Relaxed crystal structures

SrMg2P2 (P-3m1), relaxed in r2SCAN:
{"group": "P-3m1", "cell": {"a": 4.301, "c": 7.254}, "sites": [["Sr", "1a", 0, 0, 0], ["Mg", "2d", "1/3", "2/3", 0.3711], ["P", "2d", "1/3", "2/3", 0.7346]]}

Mg3PN (Pm-3m), relaxed in r2SCAN:
{"group": "Pm-3m", "cell": {"a": 4.159}, "sites": [["P", "1a", 0, 0, 0], ["N", "1b", 0.5, 0.5, 0.5], ["Mg", "3c", 0, 0.5, 0.5]]}

NaMg2PS (P3m1), relaxed in r2SCAN:
{"group": "P3m1", "cell": {"a": 4.215, "c": 7.024}, "sites": [["Na", "1a", 0, 0, 0], ["Mg", "1b", "1/3", "2/3", 0.3229], ["Mg", "1c", "2/3", "1/3", 0.6059], ["S", "1b", "1/3", "2/3", 0.711], ["P", "1c", "2/3", "1/3", 0.2456]]}

LiMg2PS (P3m1), relaxed in r2SCAN:
{"group": "P3m1", "cell": {"a": 4.19, "c": 6.511}, "sites": [["Li", "1a", 0, 0, 0], ["Mg", "1b", "1/3", "2/3", 0.2755], ["Mg", "1c", "2/3", "1/3", 0.5824], ["S", "1b", "1/3", "2/3", 0.6759], ["P", "1c", "2/3", "1/3", 0.1809]]}

LiMg2PS (P3m1), relaxed in r2SCAN:
{"group": "P3m1", "cell": {"a": 4.021, "c": 6.439}, "sites": [["Mg", "1a", 0, 0, 0], ["Mg", "1b", "1/3", "2/3", 0.3613], ["Li", "1c", "2/3", "1/3", 0.6464], ["S", "1b", "1/3", "2/3", 0.7511], ["P", "1c", "2/3", "1/3", 0.2188]]}

LiMg2PS (R3m), relaxed in r2SCAN:
{"group": "R3m", "cell": {"a": 4.083, "c": 21.079}, "sites": [["P", "3a", 0, 0, 0], ["S", "3a", 0, 0, 0.4977], ["Mg", "3a", 0, 0, 0.3839], ["Mg", "3a", 0, 0, 0.6113], ["Li", "3a", 0, 0, 0.1514]]}

KMg2PS (P3m1), relaxed in r2SCAN:
{"group": "P3m1", "cell": {"a": 4.251, "c": 7.794}, "sites": [["K", "1a", 0, 0, 0], ["Mg", "1b", "1/3", "2/3", 0.348], ["Mg", "1c", "2/3", "1/3", 0.6027], ["S", "1b", "1/3", "2/3", 0.7023], ["P", "1c", "2/3", "1/3", 0.2813]]}

RbMg2PS (I4mm), relaxed in r2SCAN:
{"group": "I4mm", "cell": {"a": 4.327, "c": 14.01}, "sites": [["Rb", "2a", 0, 0, 0], ["Mg", "4b", 0, 0.5, 0.2581], ["P", "2a", 0, 0, 0.3496], ["S", "2a", 0, 0, 0.6599]]}

KMg2PS (I4mm), relaxed in r2SCAN:
{"group": "I4mm", "cell": {"a": 4.294, "c": 13.684}, "sites": [["K", "2a", 0, 0, 0], ["Mg", "4b", 0, 0.5, 0.2622], ["P", "2a", 0, 0, 0.3577], ["S", "2a", 0, 0, 0.661]]}

KZn2PS (I4mm), relaxed in r2SCAN:
{"group": "I4mm", "cell": {"a": 3.988, "c": 13.67}, "sites": [["K", "2a", 0, 0, 0], ["Zn", "4b", 0, 0.5, 0.2551], ["P", "2a", 0, 0, 0.3498], ["S", "2a", 0, 0, 0.6435]]}

RbZn2PS (I4mm), relaxed in r2SCAN:
{"group": "I4mm", "cell": {"a": 4.026, "c": 14.071}, "sites": [["Rb", "2a", 0, 0, 0], ["Zn", "4b", 0, 0.5, 0.2546], ["P", "2a", 0, 0, 0.3451], ["S", "2a", 0, 0, 0.6474]]}

KBe2PS (I4mm), relaxed in r2SCAN:
{"group": "I4mm", "cell": {"a": 3.634, "c": 13.421}, "sites": [["K", "2a", 0, 0, 0], ["Be", "4b", 0, 0.5, 0.2579], ["P", "2a", 0, 0, 0.3449], ["S", "2a", 0, 0, 0.6613]]}

RbBe2PS (I4mm), relaxed in r2SCAN:
{"group": "I4mm", "cell": {"a": 3.669, "c": 13.939}, "sites": [["Rb", "2a", 0, 0, 0], ["Be", "4b", 0, 0.5, 0.2567], ["P", "2a", 0, 0, 0.3393], ["S", "2a", 0, 0, 0.6644]]}

RbBe2PS (P3m1), relaxed in r2SCAN:
{"group": "P3m1", "cell": {"a": 3.679, "c": 7.952}, "sites": [["Rb", "1a", 0, 0, 0], ["Be", "1b", "1/3", "2/3", 0.3689], ["Be", "1c", "2/3", "1/3", 0.5854], ["S", "1b", "1/3", "2/3", 0.6792], ["P", "1c", "2/3", "1/3", 0.318]]}

RbBe2PS (Amm2), relaxed in r2SCAN:
{"group": "Amm2", "cell": {"a": 3.678, "b": 3.685, "c": 14.669}, "sites": [["Rb", "2a", 0, 0, 0], ["P", "2b", 0.5, 0, 0.6449], ["Be", "2a", 0, 0, 0.7241], ["Be", "2b", 0.5, 0, 0.2245], ["S", "2a", 0, 0, 0.3097]]}
